Relaxed structures from a DFT study of a Si dangling bond (backed by two O and one Si) near the interface of SiO2 on Si(110)

They can include metastable forms and reference structures, such as a clean host or a free molecule. Learned potentials proposed many of the starting structures, and made any amorphous part.

A reaction's end (H7O74Si152, net moment 1 μB), relaxed in r2SCAN:
233
Lattice="10.8886 0 0 0 11.5491 0 -0.1241 0.8352 31.0585" pbc="T T T"
Si 1.517 4.083 0.55
Si 1.496 0.303 0.622
Si 7.92 2.144 0.632
Si 2.862 6.033 0.685
Si 7.953 6.065 0.657
Si 1.435 7.883 0.671
Si 2.72 9.855 0.71
Si 6.622 0.194 0.833
Si 2.9 2.186 0.778
Si 8.065 9.912 0.816
Si 6.664 4.117 0.855
Si 6.685 8.021 0.875
Si 9.498 2.184 2.436
Si 0.024 4.099 2.444
Si 0.007 0.282 2.497
Si 9.515 6.023 2.458
Si 10.876 7.942 2.547
Si 9.537 9.894 2.626
Si 4.066 6.024 2.701
Si 3.987 9.867 2.698
Si 5.342 0.231 2.764
Si 4.047 2.188 2.796
Si 5.393 4.101 2.789
Si 5.375 7.977 2.785
Si 1.288 0.265 4.51
Si 8.179 2.178 4.452
Si 1.283 4.109 4.48
Si 8.182 6.025 4.464
Si 1.292 7.947 4.528
Si 6.813 0.253 4.576
Si 2.631 2.188 4.625
Si 6.831 4.103 4.602
Si 2.648 6.027 4.56
Si 6.823 7.954 4.606
Si 2.629 9.88 4.583
Si 8.176 9.882 4.561
Si 9.496 2.182 6.418
Si 10.844 4.111 6.429
Si 9.493 6.035 6.43
Si 5.419 0.261 6.478
Si 10.849 0.259 6.459
Si 4.055 2.19 6.497
Si 5.427 4.109 6.493
Si 4.055 6.03 6.46
Si 5.419 7.955 6.498
Si 10.85 7.951 6.469
Si 4.052 9.884 6.472
Si 9.504 9.882 6.495
Si 1.342 0.262 8.377
Si 6.772 0.263 8.396
Si 2.697 2.19 8.409
Si 8.132 2.187 8.35
Si 1.335 4.115 8.353
Si 6.775 4.114 8.411
Si 2.703 6.035 8.385
Si 8.129 6.04 8.362
Si 1.344 7.962 8.383
Si 6.769 7.965 8.423
Si 2.705 9.887 8.405
Si 8.132 9.887 8.406
Si 4.058 2.194 10.327
Si 9.509 2.192 10.266
Si -0.031 4.12 10.275
Si 5.413 4.117 10.329
Si 4.066 6.048 10.308
Si 9.507 6.051 10.274
Si -0.018 7.968 10.31
Si 4.062 9.893 10.333
Si 9.515 9.891 10.311
Si -0.022 11.814 10.301
Si 5.415 11.816 10.314
Si 5.419 7.971 10.352
Si 2.686 2.2 12.235
Si 8.149 2.197 12.188
Si 1.337 4.137 12.197
Si 6.792 4.128 12.233
Si 2.704 6.054 12.223
Si 8.151 6.055 12.203
Si 1.34 7.98 12.24
Si 8.161 9.895 12.238
Si 1.334 11.82 12.235
Si 6.795 11.817 12.213
Si 6.789 7.986 12.273
Si 2.702 9.899 12.263
Si 4.082 2.198 14.124
Si 9.537 2.212 14.082
Si -0.011 4.136 14.121
Si 5.422 4.125 14.15
Si 4.097 6.077 14.121
Si 9.515 6.066 14.114
Si 5.426 11.834 14.123
Si -0.021 7.986 14.17
Si 5.421 8.005 14.207
Si 4.051 9.919 14.213
Si 9.509 9.905 14.18
Si -0.017 11.829 14.17
Si 8.229 2.233 16.011
Si 1.474 4.114 15.955
Si 2.733 6.071 16.019
Si 8.09 6.069 15.984
Si 6.809 11.888 16.009
Si 2.797 2.177 16.078
Si 6.786 4.121 16.064
Si 1.34 7.989 16.107
Si 8.07 9.92 16.056
Si 1.332 11.869 16.105
Si 6.708 7.996 16.194
Si 2.692 9.929 16.168
Si 9.512 5.933 17.805
Si 9.63 2.35 17.921
Si 0.187 4.191 17.854
Si 10.691 7.977 17.92
Si 9.447 9.991 17.923
Si 5.508 11.814 17.939
Si 4.152 2.19 18.022
Si 5.453 4.14 18.026
Si 4.013 6.008 17.971
Si -0.034 11.851 18.044
Si 5.283 7.95 18.147
Si 4.04 10.015 18.126
O 8.575 2.78 19.125
O 8.616 5.541 19.147
H 3.255 2.164 19.219
O 6.539 11.654 19.239
O 0.996 4.325 19.314
O 3.043 6.007 19.32
O 6.372 4.183 19.411
O 0.863 11.598 19.416
O 8.628 9.99 19.451
O 3.236 10.424 19.537
O 6.074 7.666 19.6
Si 7.959 4.163 19.707
Si 0.468 7.976 20.128
Si 1.879 5.342 20.208
H 9.237 9 20.328
Si 1.86 10.717 20.334
Si 7.445 10.827 20.254
O 1.267 9.242 20.703
O 0.952 6.578 20.766
O 9.78 8.302 20.899
Si 6.071 8.171 21.123
O 6.692 9.676 21.107
O 8.302 4.12 21.266
O 8.101 11.87 21.296
O 2.485 4.578 21.482
O 1.96 11.47 21.749
O 4.595 8.263 21.793
H 9.795 8.629 21.82
O 6.912 7.172 22.113
O 3.071 2.135 22.343
O 4.943 3.99 22.353
Si 3.344 3.719 22.521
Si 8.727 4.587 22.727
Si 7.701 0.835 22.783
O 6.593 2.001 22.766
O 9.151 6.16 22.812
Si 2.086 1.003 22.943
O 9.977 3.73 23.252
Si 8.025 7.219 23.305
O 0.702 1.689 23.428
Si 6.071 3.404 23.373
Si 4.431 8.354 23.407
O 8.412 8.818 23.411
O 9.028 1.29 23.551
O 7.364 4.357 23.596
O 7.038 11.147 23.552
O 3.214 9.316 23.798
Si 10.21 2.297 23.975
O 4.097 6.874 23.992
O 5.832 8.91 24.031
O 2.928 4.06 24.057
Si 7.239 9.698 24.187
O 2.701 11.806 24.245
O 0.791 10.104 24.621
O 5.33 3.249 24.814
Si 2.392 10.306 24.785
O 7.782 6.835 24.869
H 0.33 9.39 25.065
Si 3.891 3.79 25.346
Si 3.59 6.688 25.529
O 10.115 2.528 25.579
O 1.982 6.912 25.623
O 7.636 9.905 25.736
O 10.269 7.157 25.91
O 9.065 4.875 26.126
O 4.017 5.229 26.086
Si 8.794 6.468 26.097
O 3.247 2.676 26.301
O 2.86 10.054 26.316
H 6.728 12.234 26.266
O 4.331 7.848 26.359
Si 0.791 7.013 26.712
Si 9.451 3.429 26.753
Si 6.799 10.863 26.771
O 5.328 10.253 26.909
Si 4.072 9.28 27.069
O 8.113 2.787 27.407
O 8.13 7.038 27.445
O 1.356 1.299 27.573
O 1.019 8.308 27.64
Si 2.636 2.269 27.732
O 0.845 5.752 27.688
O 10.464 3.571 28.007
O 7.485 10.825 28.229
O 9.858 12.002 28.352
O 2.167 3.625 28.49
O 9.699 9.401 28.49
O 3.728 1.467 28.619
Si 0.781 4.449 28.623
O 3.87 8.91 28.629
O 7.365 4.942 28.695
O 5.907 2.83 28.844
Si 7.431 3.343 28.775
Si 7.401 6.539 28.797
Si 0.376 9.162 28.843
Si 0.536 12.108 28.754
O 5.892 7.132 28.856
O 1.12 10.601 28.905
Si 8.937 10.774 28.894
Si 4.753 7.987 29.64
Si 4.792 2.04 29.697
O 8.285 2.899 30.089
O 8.279 6.967 30.099
O 0.67 1.316 30.177
O 0.547 4.848 30.168
O 0.506 8.473 30.292
O 3.741 6.991 30.419
O 5.525 0.874 30.54
O 8.85 10.847 30.496
H 3.533 10.693 30.622
O 3.99 3.016 30.703
O 5.515 8.979 30.654
H 5.586 5.018 30.776

A reaction's end (H7O74Si152, net moment 1 μB), relaxed in r2SCAN:
233
Lattice="10.8886 0 0 0 11.5491 0 -0.1241 0.8352 31.0585" pbc="T T T"
Si 1.519 4.094 0.527
Si 1.504 0.313 0.61
Si 7.927 2.151 0.624
Si 7.961 6.076 0.631
Si 2.864 6.04 0.682
Si 1.438 7.894 0.66
Si 2.726 9.864 0.698
Si 6.627 0.202 0.831
Si 2.906 2.199 0.762
Si 6.675 4.127 0.842
Si 8.071 9.921 0.805
Si 6.689 8.029 0.853
Si 9.504 2.194 2.429
Si 0.03 4.11 2.428
Si 9.521 6.035 2.442
Si 0.015 0.293 2.489
Si -0.004 7.954 2.542
Si 9.543 9.903 2.618
Si 4.071 6.036 2.697
Si 3.994 9.879 2.687
Si 5.346 0.245 2.76
Si 4.053 2.204 2.784
Si 5.402 4.115 2.777
Si 5.384 7.989 2.771
Si 8.186 2.19 4.445
Si 8.19 6.038 4.45
Si 1.296 0.277 4.501
Si 1.288 4.122 4.468
Si 1.299 7.959 4.523
Si 6.818 0.266 4.571
Si 2.638 2.201 4.613
Si 6.838 4.116 4.592
Si 2.655 6.039 4.554
Si 6.83 7.966 4.594
Si 2.637 9.892 4.574
Si 8.182 9.895 4.553
Si 10.857 0.27 6.45
Si 9.501 2.191 6.413
Si 10.851 4.122 6.419
Si 9.498 6.046 6.421
Si 5.426 0.272 6.473
Si 4.059 2.199 6.487
Si 5.434 4.118 6.484
Si 4.059 6.038 6.456
Si 5.427 7.965 6.486
Si 10.857 7.964 6.464
Si 4.057 9.893 6.464
Si 9.508 9.893 6.487
Si 8.137 2.195 8.347
Si 1.338 4.12 8.348
Si 1.346 0.269 8.372
Si 6.775 0.27 8.396
Si 2.703 2.197 8.402
Si 6.779 4.119 8.405
Si 2.707 6.042 8.382
Si 8.134 6.048 8.353
Si 1.347 7.966 8.381
Si 6.772 7.969 8.416
Si 2.708 9.893 8.398
Si 8.134 9.893 8.398
Si 4.057 2.196 10.325
Si 9.506 2.193 10.269
Si -0.026 4.124 10.272
Si 5.42 4.12 10.326
Si 4.062 6.046 10.311
Si 9.503 6.05 10.272
Si -0.014 7.969 10.309
Si 5.421 7.972 10.346
Si 4.059 9.893 10.335
Si 9.511 9.89 10.309
Si -0.02 11.817 10.298
Si 5.418 11.819 10.317
Si 2.681 2.195 12.232
Si 8.145 2.192 12.196
Si 1.333 4.13 12.201
Si 6.79 4.123 12.238
Si 2.701 6.05 12.228
Si 8.148 6.051 12.202
Si 8.16 9.892 12.237
Si 1.331 11.812 12.235
Si 6.791 11.808 12.224
Si 1.338 7.973 12.251
Si 6.787 7.98 12.273
Si 2.701 9.897 12.267
Si 4.071 2.181 14.125
Si 9.525 2.193 14.098
Si -0.022 4.123 14.124
Si 4.084 6.064 14.137
Si 9.503 6.057 14.121
Si 5.421 11.82 14.137
Si 5.416 4.11 14.154
Si -0.017 7.973 14.186
Si 5.419 7.99 14.209
Si 4.042 9.901 14.219
Si 9.501 9.887 14.175
Si -0.021 11.813 14.167
Si 8.218 2.205 16.031
Si 1.457 4.103 15.96
Si 8.081 6.049 15.991
Si 2.717 6.061 16.035
Si 6.798 11.86 16.037
Si 2.771 2.163 16.067
Si 6.783 4.096 16.066
Si 8.075 9.9 16.06
Si 1.328 11.845 16.108
Si 1.306 7.966 16.15
Si 6.705 7.98 16.194
Si 2.677 9.896 16.176
Si 9.502 5.933 17.819
Si 9.633 2.324 17.943
Si 0.173 4.184 17.863
Si 4.122 2.176 18.009
Si 5.447 4.11 18.023
Si 4.017 5.985 17.984
Si 10.692 7.957 18.001
Si 9.426 9.962 17.954
Si -0.04 11.816 18.047
Si 5.476 11.805 17.969
Si 4.021 9.984 18.146
Si 5.288 7.931 18.164
O 8.575 5.502 19.12
H 3.223 2.161 19.203
O 8.588 2.753 19.15
O 1.004 4.313 19.299
O 3.067 5.959 19.329
O 6.455 11.708 19.297
O 6.36 4.119 19.404
O 8.566 10.084 19.388
O 0.863 11.568 19.407
O 3.203 10.365 19.542
O 6.102 7.656 19.591
Si 7.947 4.134 19.722
Si 1.884 5.321 20.221
Si 0.33 7.925 20.27
Si 1.821 10.657 20.348
Si 7.424 10.857 20.254
H 9.247 8.801 20.622
O 1.211 9.208 20.719
O 0.983 6.537 20.795
O 9.748 8.048 20.969
Si 6.121 8.167 21.122
O 6.669 9.695 21.086
O 8.27 4.13 21.278
O 8.074 11.891 21.308
O 2.493 4.511 21.465
O 1.956 11.443 21.744
O 4.639 8.206 21.787
O 7.005 7.2 22.089
H 10.261 10.545 22.348
O 3.084 2.097 22.375
O 4.947 3.972 22.366
Si 3.351 3.686 22.531
Si 8.727 4.579 22.743
Si 7.684 0.818 22.809
O 6.595 2 22.793
O 9.208 6.121 22.844
Si 2.087 0.966 22.951
O 9.965 3.673 23.224
Si 8.143 7.272 23.263
O 0.695 1.641 23.431
Si 6.077 3.403 23.394
Si 4.451 8.321 23.396
O 8.422 8.875 23.451
O 9.019 1.242 23.589
O 7.37 4.348 23.619
O 6.995 11.145 23.572
O 3.212 9.275 23.753
Si 10.204 2.262 23.975
O 4.122 6.848 24
O 5.82 8.906 24.045
H 0.341 9.688 23.961
O 2.927 4.048 24.06
Si 7.224 9.696 24.213
O 2.683 11.75 24.248
O 5.331 3.252 24.833
O 7.824 6.859 24.825
O 0.81 9.89 24.776
Si 2.39 10.236 24.769
Si 3.889 3.79 25.351
Si 3.606 6.685 25.534
O 10.128 2.523 25.578
O 2.007 6.937 25.619
O 7.596 9.922 25.768
O 10.276 7.13 25.915
O 9.043 4.866 26.108
O 4.009 5.222 26.103
Si 8.798 6.468 26.063
O 3.247 2.672 26.306
O 2.872 10.03 26.301
H 6.675 12.252 26.296
O 4.362 7.837 26.367
Si 9.457 3.435 26.738
Si 0.803 7.04 26.689
Si 6.771 10.882 26.797
O 5.311 10.259 26.984
Si 4.069 9.264 27.074
O 8.129 2.782 27.408
O 8.117 7.025 27.418
O 1.361 1.298 27.576
Si 2.637 2.27 27.734
O 0.892 5.761 27.66
O 1.023 8.299 27.667
O 10.47 3.596 27.994
O 7.477 10.861 28.251
O 9.86 12.015 28.353
O 2.17 3.619 28.504
O 9.688 9.409 28.5
O 3.728 1.47 28.629
Si 0.795 4.471 28.597
O 3.844 8.88 28.634
O 7.371 4.938 28.712
O 5.924 2.822 28.849
Si 7.447 3.339 28.769
Si 7.407 6.538 28.775
Si 0.366 9.165 28.84
Si 0.536 12.11 28.751
O 5.897 7.125 28.862
O 1.113 10.604 28.922
Si 8.936 10.789 28.891
Si 4.753 7.979 29.633
Si 4.799 2.042 29.693
O 8.298 2.897 30.09
O 0.555 4.872 30.149
O 8.288 6.975 30.08
O 0.669 1.323 30.178
O 0.487 8.489 30.303
O 3.761 6.978 30.437
O 8.864 10.869 30.5
O 5.521 0.877 30.551
O 5.51 8.984 30.645
H 3.544 10.701 30.615
O 4.008 3.027 30.705
H 5.588 5.021 30.773

A reaction's end (H7O74Si152, net moment 1 μB), relaxed in r2SCAN:
233
Lattice="10.8886 0 0 0 11.5491 0 -0.1241 0.8352 31.0585" pbc="T T T"
Si 1.522 4.093 0.529
Si 1.502 0.309 0.609
Si 7.928 2.15 0.622
Si 7.962 6.075 0.637
Si 2.867 6.04 0.679
Si 1.437 7.892 0.666
Si 2.726 9.862 0.697
Si 6.629 0.202 0.831
Si 2.906 2.195 0.76
Si 6.675 4.125 0.843
Si 8.072 9.92 0.806
Si 6.69 8.029 0.854
Si 9.506 2.193 2.427
Si 0.032 4.11 2.428
Si 9.523 6.035 2.445
Si 0.017 0.292 2.488
Si -0.001 7.953 2.546
Si 9.546 9.902 2.617
Si 4.073 6.036 2.695
Si 3.995 9.878 2.685
Si 5.347 0.244 2.759
Si 4.053 2.202 2.781
Si 5.402 4.114 2.776
Si 5.385 7.989 2.771
Si 8.188 2.191 4.443
Si 1.298 0.277 4.5
Si 1.291 4.122 4.467
Si 8.192 6.037 4.451
Si 1.303 7.96 4.525
Si 6.821 0.266 4.57
Si 2.64 2.202 4.611
Si 6.84 4.116 4.589
Si 2.657 6.039 4.553
Si 6.833 7.966 4.593
Si 2.641 9.893 4.573
Si 8.185 9.896 4.551
Si 10.86 0.271 6.448
Si 9.504 2.192 6.411
Si 10.854 4.122 6.418
Si 9.501 6.047 6.421
Si 5.429 0.273 6.473
Si 4.062 2.2 6.485
Si 5.438 4.119 6.481
Si 4.064 6.039 6.453
Si 5.43 7.966 6.485
Si 10.86 7.965 6.463
Si 4.061 9.895 6.462
Si 9.511 9.894 6.483
Si 8.142 2.196 8.346
Si 1.342 4.122 8.346
Si 1.351 0.271 8.369
Si 6.779 0.272 8.397
Si 2.707 2.199 8.399
Si 6.783 4.121 8.401
Si 2.711 6.043 8.378
Si 8.138 6.049 8.354
Si 1.352 7.968 8.377
Si 6.776 7.971 8.414
Si 2.713 9.895 8.396
Si 8.137 9.895 8.392
Si 4.061 2.198 10.322
Si 9.511 2.195 10.267
Si -0.022 4.126 10.27
Si 5.424 4.122 10.321
Si 4.066 6.048 10.306
Si 9.508 6.053 10.273
Si -0.01 7.972 10.303
Si 5.425 7.974 10.344
Si 4.064 9.895 10.333
Si 9.516 9.893 10.299
Si -0.015 11.819 10.293
Si 5.422 11.822 10.32
Si 2.686 2.198 12.229
Si 8.151 2.193 12.194
Si 1.335 4.131 12.199
Si 6.797 4.125 12.229
Si 2.705 6.052 12.222
Si 8.153 6.055 12.204
Si 1.343 7.976 12.242
Si 8.165 9.897 12.224
Si 1.338 11.814 12.23
Si 6.796 11.812 12.229
Si 6.793 7.984 12.27
Si 2.707 9.899 12.264
Si 4.079 2.183 14.121
Si 9.528 2.189 14.099
Si -0.022 4.124 14.122
Si 5.42 4.113 14.141
Si 4.093 6.069 14.126
Si 9.506 6.06 14.127
Si 5.43 11.823 14.148
Si -0.014 7.977 14.173
Si 5.428 7.995 14.206
Si 4.05 9.906 14.216
Si 9.507 9.893 14.157
Si -0.011 11.815 14.162
Si 1.469 4.112 15.946
Si 8.217 2.193 16.032
Si 6.797 4.089 16.042
Si 2.727 6.071 16.021
Si 8.079 6.05 15.999
Si 8.089 9.906 16.039
Si 2.78 2.172 16.063
Si 1.315 7.975 16.127
Si 6.784 11.849 16.07
Si 1.337 11.853 16.105
Si 6.715 7.99 16.191
Si 2.684 9.902 16.168
Si 0.187 4.193 17.846
Si 9.525 5.947 17.809
Si 9.646 2.336 17.93
Si 9.421 9.978 17.942
Si 4.124 2.194 18.01
Si 5.475 4.115 17.992
Si 4.047 5.983 17.956
Si 10.703 7.978 17.969
Si -0.037 11.827 18.041
Si 5.444 11.801 18.015
Si 5.298 7.938 18.162
Si 3.989 9.966 18.167
O 8.622 2.792 19.15
H 3.218 2.213 19.198
O 8.658 5.551 19.184
O 1.012 4.332 19.284
O 3.131 5.909 19.32
O 8.495 10.154 19.293
O 6.404 4.176 19.363
O 0.863 11.611 19.406
O 6.384 11.737 19.365
O 3.11 10.25 19.547
O 6.109 7.658 19.592
Si 7.978 4.164 19.724
Si 1.921 5.319 20.202
Si 0.303 7.91 20.236
Si 7.417 10.864 20.252
Si 1.753 10.646 20.36
H 9.183 7.117 20.636
O 1.065 6.571 20.756
O 9.676 7.921 20.846
O 1.019 9.259 20.758
Si 6.127 8.181 21.12
O 6.665 9.704 21.093
O 8.256 4.146 21.289
O 8.075 11.9 21.305
O 2.49 4.499 21.459
O 1.97 11.437 21.74
O 4.645 8.201 21.791
O 7.013 7.2 22.083
H 10.199 10.575 22.325
O 3.082 2.089 22.381
O 4.941 3.967 22.37
Si 3.344 3.677 22.529
Si 7.685 0.815 22.805
O 6.587 1.993 22.798
Si 8.715 4.57 22.762
Si 2.08 0.955 22.949
O 9.188 6.122 22.851
O 9.961 3.678 23.237
Si 8.12 7.269 23.289
O 0.694 1.647 23.425
Si 6.067 3.392 23.4
Si 4.45 8.318 23.397
O 8.421 8.859 23.484
O 9.006 1.256 23.598
O 7.36 4.339 23.635
O 6.997 11.143 23.573
O 3.203 9.259 23.761
Si 10.205 2.257 23.977
O 4.121 6.843 24.002
O 5.82 8.901 24.049
O 2.917 4.049 24.057
Si 7.223 9.699 24.218
O 2.683 11.755 24.257
H 0.374 9.178 24.528
O 0.782 10.041 24.621
O 5.318 3.25 24.839
O 7.815 6.836 24.846
Si 2.38 10.241 24.755
Si 3.873 3.787 25.349
Si 3.605 6.686 25.535
O 10.138 2.518 25.582
O 2.002 6.959 25.624
O 7.585 9.926 25.776
O 10.286 7.146 25.907
O 9.076 4.869 26.122
O 3.985 5.219 26.106
Si 8.807 6.464 26.074
H 6.668 0.712 26.302
O 3.232 2.669 26.305
O 2.853 10 26.291
O 4.369 7.831 26.37
Si 9.466 3.425 26.743
Si 0.804 7.021 26.707
Si 6.758 10.889 26.8
O 5.293 10.272 26.975
Si 4.063 9.261 27.068
O 8.126 2.785 27.403
O 8.14 7.025 27.431
O 1.361 1.283 27.579
O 0.889 5.728 27.647
Si 2.636 2.257 27.735
O 1.009 8.277 27.688
O 10.469 3.572 28.009
O 7.465 10.861 28.254
O 9.854 12.008 28.349
O 2.17 3.602 28.516
O 9.677 9.405 28.499
O 3.734 1.46 28.624
Si 0.794 4.449 28.606
O 3.845 8.878 28.63
O 7.37 4.939 28.708
O 5.923 2.822 28.845
Si 7.445 3.34 28.766
Si 7.413 6.538 28.782
Si 0.53 12.101 28.752
O 5.905 7.131 28.86
Si 0.351 9.158 28.853
O 1.104 10.593 28.923
Si 8.925 10.787 28.889
Si 4.756 7.98 29.63
Si 4.801 2.038 29.69
O 8.297 2.897 30.087
O 0.557 4.874 30.149
O 8.293 6.97 30.087
O 0.663 1.315 30.178
O 0.469 8.487 30.317
O 3.764 6.978 30.432
O 5.526 0.875 30.548
O 8.861 10.867 30.498
O 5.511 8.984 30.644
H 3.541 10.698 30.612
O 4.008 3.021 30.701
H 5.591 5.022 30.77

A reaction's end (H7O74Si152, net moment 1 μB), relaxed in r2SCAN:
233
Lattice="10.8886 0 0 0 11.5491 0 -0.1241 0.8352 31.0585" pbc="T T T"
Si 1.517 4.089 0.526
Si 1.514 0.313 0.607
Si 7.933 2.148 0.624
Si 7.965 6.074 0.634
Si 2.862 6.033 0.689
Si 1.443 7.894 0.655
Si 2.733 9.863 0.696
Si 6.63 0.202 0.832
Si 2.912 2.2 0.764
Si 6.681 4.124 0.844
Si 6.695 8.028 0.85
Si 8.076 9.923 0.804
Si 9.508 2.189 2.429
Si 0.031 4.106 2.428
Si 9.526 6.033 2.442
Si 0.021 0.289 2.485
Si 0.002 7.952 2.537
Si 9.547 9.901 2.618
Si 4.074 6.035 2.701
Si 3.998 9.877 2.687
Si 5.349 0.244 2.761
Si 4.057 2.203 2.785
Si 5.406 4.114 2.777
Si 5.389 7.988 2.769
Si 8.189 2.187 4.445
Si 1.3 0.274 4.5
Si 1.292 4.119 4.467
Si 8.194 6.035 4.45
Si 1.303 7.957 4.52
Si 6.822 0.263 4.572
Si 2.641 2.199 4.613
Si 6.842 4.114 4.591
Si 2.658 6.036 4.557
Si 6.834 7.963 4.593
Si 2.642 9.889 4.573
Si 8.186 9.892 4.553
Si 10.861 0.267 6.449
Si 9.505 2.188 6.412
Si 10.854 4.119 6.418
Si 9.502 6.043 6.421
Si 5.429 0.269 6.473
Si 4.063 2.196 6.488
Si 5.439 4.115 6.484
Si 4.064 6.035 6.457
Si 5.431 7.962 6.486
Si 10.861 7.961 6.462
Si 4.061 9.89 6.463
Si 9.512 9.89 6.486
Si 8.142 2.191 8.346
Si 1.342 4.117 8.347
Si 1.349 0.266 8.373
Si 6.779 0.266 8.397
Si 2.706 2.194 8.402
Si 6.783 4.116 8.405
Si 2.711 6.039 8.383
Si 8.138 6.044 8.353
Si 1.351 7.963 8.379
Si 6.776 7.966 8.416
Si 2.712 9.889 8.398
Si 8.139 9.89 8.397
Si 4.061 2.192 10.325
Si 9.509 2.189 10.268
Si -0.023 4.12 10.272
Si 5.423 4.117 10.327
Si 4.066 6.043 10.311
Si 9.507 6.047 10.273
Si -0.01 7.965 10.307
Si 5.425 7.969 10.346
Si 4.063 9.889 10.334
Si 9.515 9.887 10.308
Si -0.016 11.813 10.3
Si 5.421 11.815 10.318
Si 2.687 2.191 12.233
Si 8.147 2.188 12.193
Si 1.339 4.127 12.199
Si 6.792 4.119 12.239
Si 2.707 6.047 12.227
Si 8.15 6.048 12.202
Si 1.343 7.969 12.247
Si 8.163 9.889 12.234
Si 1.336 11.808 12.238
Si 6.793 11.804 12.227
Si 6.789 7.977 12.275
Si 2.706 9.892 12.265
Si 4.076 2.176 14.128
Si 9.533 2.19 14.089
Si -0.018 4.122 14.118
Si 4.086 6.061 14.139
Si 9.506 6.056 14.12
Si 5.426 11.814 14.144
Si 5.419 4.107 14.159
Si -0.012 7.969 14.182
Si 5.423 7.986 14.212
Si 4.043 9.896 14.219
Si 9.507 9.881 14.17
Si -0.017 11.809 14.17
Si 8.232 2.2 16.021
Si 1.458 4.101 15.955
Si 8.089 6.05 15.995
Si 2.712 6.063 16.034
Si 6.817 11.856 16.037
Si 2.769 2.159 16.066
Si 6.797 4.092 16.066
Si 8.09 9.893 16.056
Si 1.325 11.84 16.118
Si 1.289 7.961 16.159
Si 6.71 7.98 16.198
Si 2.667 9.888 16.168
Si 9.508 5.928 17.827
Si 9.643 2.308 17.934
Si 0.175 4.175 17.858
Si 4.127 2.179 18.001
Si 5.457 4.11 18.018
Si 4.025 5.983 17.974
Si 10.672 7.955 18.035
Si 9.411 9.95 17.973
Si 5.487 11.813 17.962
Si 4.024 10.004 18.122
Si -0.041 11.794 18.063
Si 5.274 7.943 18.16
O 8.581 2.741 19.129
O 8.578 5.499 19.13
H 3.236 2.162 19.201
O 1.011 4.298 19.291
O 3.087 5.934 19.328
O 6.418 11.716 19.323
O 6.363 4.116 19.41
O 8.516 10.087 19.362
O 0.839 11.539 19.438
O 3.235 10.441 19.515
O 6.052 7.679 19.61
Si 7.952 4.12 19.711
Si 1.899 5.299 20.211
Si 0.362 7.933 20.313
Si 7.406 10.847 20.25
Si 1.856 10.659 20.35
O 1.361 9.155 20.676
O 1.01 6.516 20.799
Si 6.053 8.202 21.133
O 6.643 9.712 21.117
O 8.313 4.097 21.264
O 8.066 11.891 21.304
O 2.492 4.483 21.458
O 2.01 11.466 21.733
O 4.571 8.275 21.795
O 6.899 7.204 22.114
H 10.098 11.213 22.284
O 3.135 2.105 22.398
O 4.954 4.024 22.366
Si 3.366 3.699 22.535
O 10.396 10.328 22.512
Si 8.747 4.614 22.71
H 9.59 9.813 22.681
Si 7.671 0.868 22.787
O 6.568 2.029 22.779
O 9.149 6.193 22.761
Si 2.115 0.981 22.946
O 10.01 3.771 23.24
Si 8.034 7.252 23.284
O 0.704 1.676 23.378
Si 6.083 3.444 23.385
Si 4.383 8.373 23.404
O 9.031 1.341 23.497
O 8.335 8.858 23.453
O 7.392 4.374 23.589
O 7.042 11.193 23.598
O 3.145 9.302 23.801
Si 10.231 2.326 23.943
O 4.104 6.884 23.998
O 5.756 8.977 24.045
H 0.278 10.116 24.011
O 2.937 4.067 24.062
Si 7.169 9.731 24.227
O 2.677 11.786 24.267
O 5.353 3.3 24.831
O 7.786 6.829 24.84
Si 2.347 10.286 24.823
O 0.772 9.988 24.852
Si 3.901 3.816 25.352
Si 3.591 6.708 25.532
O 10.131 2.534 25.552
O 1.99 6.938 25.615
O 7.557 9.922 25.78
O 10.256 7.129 25.902
O 9.034 4.861 26.11
O 4.011 5.249 26.1
Si 8.786 6.46 26.073
O 3.274 2.688 26.303
O 2.875 10.068 26.342
H 6.637 12.251 26.304
O 4.343 7.86 26.369
Si 9.462 3.43 26.731
Si 0.784 7.048 26.68
Si 6.753 10.889 26.826
Si 4.052 9.272 27.104
O 5.309 10.253 27.058
O 8.138 2.771 27.405
O 8.11 7.029 27.422
O 1.375 1.31 27.566
Si 2.65 2.284 27.726
O 0.866 5.772 27.658
O 1.01 8.308 27.653
O 10.481 3.588 27.981
O 7.492 10.893 28.259
O 9.876 12.029 28.352
O 2.178 3.638 28.487
O 9.69 9.424 28.504
O 3.734 1.481 28.626
Si 0.795 4.476 28.59
O 7.385 4.932 28.703
O 3.819 8.853 28.654
Si 0.555 12.119 28.743
O 5.933 2.821 28.848
Si 7.457 3.333 28.768
Si 7.404 6.532 28.78
Si 0.369 9.175 28.834
O 5.891 7.111 28.863
O 1.124 10.61 28.913
Si 8.95 10.81 28.897
Si 4.749 7.962 29.642
Si 4.804 2.048 29.694
O 8.307 2.893 30.09
O 0.557 4.867 30.144
O 8.287 6.972 30.081
O 0.692 1.331 30.169
O 0.497 8.493 30.294
O 3.772 6.956 30.453
O 8.878 10.888 30.505
O 5.522 0.88 30.551
O 5.514 8.975 30.641
H 3.552 10.699 30.615
O 4.012 3.034 30.703
H 5.6 5.017 30.769
